Relaxed point defects in Zr4MoC5 (R-3m)

Each is one defect in a periodic cell, named by the atoms that it adds and removes. Nearby atoms may have rearranged, and its site needn't be the most stable one. Unless it was free, the lattice is the bulk crystal's, which may come from another functional.

One interstitial Cl atom (C35ClMo7Zr28), relaxed in r2SCAN with the lattice free:
71
Lattice="6.6073 -5.7222 0.0192 14.9146 -2.8057 0.0298 24.881 -4.6942 13.5303" pbc="T T T"
Mo 9.811 -5.964 0.146
Mo 12.807 -6.041 0.085
Mo 4.822 -2.901 0.084
Cl 14.895 -4.796 1.182
C 19.948 -7.564 1.266
C 11.623 -4.864 1.27
C 6.623 -1.921 1.282
C 16.594 -7.573 1.389
C 8.404 -4.799 1.402
C 18.221 -4.745 1.378
Zr 18.237 -6.634 2.715
Zr 21.59 -6.642 2.7
Zr 9.989 -3.83 2.689
Zr 14.942 -6.781 2.837
Zr 19.928 -3.813 2.79
Zr 13.185 -3.727 2.805
Zr 16.696 -3.74 2.851
C 13.277 -5.711 4.049
C 14.935 -2.847 4.043
C 24.875 -8.54 4.096
C 16.582 -5.71 4.073
C 19.921 -5.693 4.084
C 23.24 -5.678 4.089
C 11.65 -2.855 4.055
Zr 19.906 -7.596 5.475
Zr 23.222 -7.58 5.502
Zr 26.536 -7.579 5.507
Zr 14.937 -4.753 5.452
Zr 18.268 -4.747 5.491
Zr 21.573 -4.735 5.49
Zr 24.895 -4.712 5.502
C 18.241 -6.655 6.817
C 21.567 -6.641 6.822
C 24.877 -6.621 6.833
C 16.603 -3.786 6.826
C 19.922 -3.763 6.817
C 29.842 -9.473 6.859
C 28.2 -6.608 6.852
Zr 24.862 -8.53 8.197
Zr 28.199 -8.525 8.188
Zr 31.501 -8.507 8.195
Zr 19.908 -5.682 8.164
Zr 23.232 -5.675 8.215
Zr 26.54 -5.657 8.196
Zr 29.857 -5.65 8.188
C 34.779 -10.418 9.587
C 23.214 -7.567 9.595
C 26.504 -7.557 9.601
C 29.866 -7.546 9.595
C 33.172 -7.526 9.59
C 21.576 -4.731 9.576
C 24.894 -4.702 9.61
Zr 26.557 -9.458 10.853
Zr 36.375 -9.479 10.881
Zr 29.849 -9.446 10.926
Zr 33.195 -9.394 10.88
Zr 28.188 -6.616 10.93
Zr 31.501 -6.595 10.889
Zr 24.925 -6.625 10.971
C 28.215 -8.563 12.252
C 29.763 -5.709 12.324
C 39.829 -11.347 12.386
C 37.823 -8.824 12.385
C 34.811 -8.389 12.36
C 31.652 -8.328 12.35
C 26.587 -5.598 12.371
C 38.656 -7.927 12.769
Mo 31.856 -9.859 13.49
Mo 36.277 -7.356 13.544
Mo 33.41 -7.227 13.516
Mo 41.751 -10.549 13.564
